Relaxed point defects in Au2TmEr (Fm-3m)

Each is one defect in a periodic cell, named by the atoms that it adds and removes. Nearby atoms may have rearranged, and its site needn't be the most stable one. Unless it was free, the lattice is the bulk crystal's, which may come from another functional.

One Er vacancy (Au24Er11Tm12), relaxed in r2SCAN:
47
Lattice="0 7.0576 -7.0576 0 -7.0576 -7.0576 -10.5865 0 10.5865" pbc="T T T"
Tm -3.429 0.018 -10.569
Au -1.659 1.875 -8.894
Au -1.87 -1.875 -8.75
Er -0.016 -3.529 -7.098
Er -3.535 0.043 -7.054
Tm -0.1 -0.018 -7.075
Au -1.764 -5.16 -5.293
Au -1.764 -1.897 -5.293
Au -5.378 1.765 -5.306
Au -1.764 1.795 -5.293
Au -1.764 5.263 -5.293
Au -5.137 -1.614 -5.159
Er -3.562 3.529 -3.584
Er -3.513 -3.529 -3.489
Er -7.058 0 -3.529
Tm -3.429 -0.018 -3.512
Tm -7.069 3.529 -3.273
Au -8.978 1.614 -1.899
Au -5.146 1.626 -1.9
Au -5.146 5.432 -1.9
Au -1.659 -1.875 -1.837
Au -8.738 -1.765 -1.752
Au -5.384 -5.306 -1.744
Au -5.384 -1.752 -1.744
Au -1.87 1.875 -1.692
Tm -10.57 -3.529 0.032
Er -7.058 -3.529 0
Tm -3.546 -3.529 -0.032
Er -10.58 -0.043 -0.004
Er -3.535 -0.043 0.004
Tm -0.1 0.018 -0.017
Tm -7.058 0.259 0
Tm -10.31 3.529 -0.018
Tm -3.806 3.529 0.018
Tm -7.058 6.799 0
Au -8.731 -5.306 1.744
Au -8.731 -1.752 1.744
Au -5.378 -1.765 1.752
Au -8.97 1.626 1.9
Au -5.137 1.614 1.899
Au -8.97 5.432 1.9
Tm -7.046 3.529 3.273
Er -7.058 0 3.529
Er -10.553 3.529 3.584
Au -8.978 -1.614 5.159
Au -8.738 1.765 5.306
Er -10.58 0.043 7.054

One Tm vacancy (Au24Er12Tm11), relaxed in r2SCAN:
47
Lattice="0 7.0576 -7.0576 0 -7.0576 -7.0576 -10.5865 0 10.5865" pbc="T T T"
Tm -3.491 0 -10.53
Au -1.675 -1.763 -8.813
Au -1.675 1.763 -8.813
Er 0 -3.792 -7.058
Tm -3.514 -3.488 -7.066
Tm 0 0 -7.058
Tm -3.514 3.488 -7.066
Er 0 3.792 -7.058
Er -3.512 0 -7.021
Au -1.668 -1.782 -5.314
Au -1.668 1.782 -5.314
Au -5.411 -1.636 -5.208
Au -5.411 1.636 -5.208
Au -1.916 -5.147 -5.148
Au -1.916 5.147 -5.148
Er -3.649 -3.51 -3.553
Tm -3.545 0 -3.567
Er -3.649 3.51 -3.553
Tm 0 -3.529 -3.529
Er -7.354 0 -3.506
Tm 0 3.529 -3.529
Er -0.013 0 -3.273
Au -1.926 -1.928 -1.913
Au -1.926 1.928 -1.913
Au -5.293 -5.33 -1.764
Au -5.293 -1.617 -1.764
Au -5.293 1.617 -1.764
Au -5.293 5.33 -1.764
Au -8.66 -1.928 -1.616
Au -8.66 1.928 -1.616
Er -10.573 0 -0.256
Er -6.937 -3.51 0.024
Tm -7.042 0 0.039
Er -3.233 0 -0.023
Er -6.937 3.51 0.024
Au -8.671 -5.147 1.619
Au -8.671 5.147 1.619
Au -5.176 -1.636 1.68
Au -5.176 1.636 1.68
Au -8.918 -1.782 1.785
Au -8.918 1.782 1.785
Tm -7.072 -3.488 3.537
Er -7.074 0 3.492
Tm -7.072 3.488 3.537
Au -8.911 -1.763 5.284
Au -8.911 1.763 5.284
Tm -7.095 0 7.001

One Au vacancy (Au23Er12Tm12), relaxed in r2SCAN:
47
Lattice="0 7.0576 -7.0576 0 -7.0576 -7.0576 -10.5865 0 10.5865" pbc="T T T"
Au -1.726 -1.769 -8.823
Au -1.795 1.764 -8.803
Er -3.529 -0.007 -7.058
Au -1.642 -5.293 -5.295
Au -5.332 -1.769 -5.292
Au -1.782 -1.747 -5.291
Au -5.262 1.764 -5.313
Au -1.767 1.765 -5.291
Au -1.783 5.276 -5.289
Er -3.523 -3.528 -3.533
Er -7.064 0.005 -3.521
Tm -3.534 -0.001 -3.526
Er -3.535 3.53 -3.525
Tm -3.524 7.056 -3.532
Au -5.29 -5.293 -1.767
Au -5.275 -1.782 -1.769
Au -1.727 -1.76 -1.765
Au -8.822 -1.658 -1.764
Au -5.416 1.764 -1.763
Au -1.829 1.765 -1.781
Au -5.276 5.311 -1.767
Er -7.066 -3.531 -0.006
Tm -3.529 -3.524 0
Er -10.58 0.005 -0.008
Tm -7.057 0.001 0.001
Er -3.529 0.003 0
Tm -0.001 0.001 -0.001
Er -7.061 3.522 -0.004
Tm -3.529 3.527 0
Au -8.825 1.764 1.661
Au -8.824 -1.764 1.764
Au -5.331 -1.76 1.765
Au -5.228 1.765 1.781
Au -8.82 5.293 1.764
Au -8.819 -5.293 1.868
Er -10.583 -3.536 3.533
Tm -7.06 -3.528 3.531
Tm -10.58 0 3.534
Er -7.064 0.006 3.53
Er -10.578 3.527 3.535
Tm -7.062 3.525 3.529
Au -8.822 -1.871 5.293
Au -8.822 1.764 5.293
Tm -10.584 -3.528 7.055
Er -10.58 0.006 7.057
Tm -7.064 0 7.053
Tm -10.582 3.525 7.057
